Relaxed crystal structures

Ca3Mo2O7 (Cc), relaxed in r2SCAN+U+rVV10:
{"group": "Cc", "cell": {"a": 19.292, "b": 5.509, "c": 5.691, "beta": 90.16}, "sites": [["Ca", "4a", 0, 0.2343, 0], ["Ca", "4a", 0.189, 0.2423, 0.8907], ["Ca", "4a", 0.3113, 0.2568, 0.3877], ["Mo", "4a", 0.1005, 0.252, 0.4456], ["Mo", "4a", 0.3992, 0.2483, 0.9423], ["O", "4a", 0.081, 0.0452, 0.751], ["O", "4a", 0.1187, 0.4547, 0.1445], ["O", "4a", 0.2001, 0.1637, 0.4783], ["O", "4a", 0.3, 0.3383, 0.9803], ["O", "4a", 0.38, 0.0538, 0.654], ["O", "4a", 0.4207, 0.4447, 0.2355], ["O", "4a", 0.4998, 0.1574, 0.9165]]}

Na3NbO4 (Pmn21), relaxed in r2SCAN+U+rVV10:
{"group": "Pmn2_1", "cell": {"a": 7.289, "b": 6.279, "c": 5.365}, "sites": [["Na", "2a", 0, 0.1716, 0], ["Na", "4b", 0.2428, 0.3325, 0.4996], ["Nb", "2a", 0, 0.831, 0.4775], ["O", "2a", 0, 0.1149, 0.5753], ["O", "2a", 0, 0.828, 0.1339], ["O", "4b", 0.2116, 0.6879, 0.5758]]}
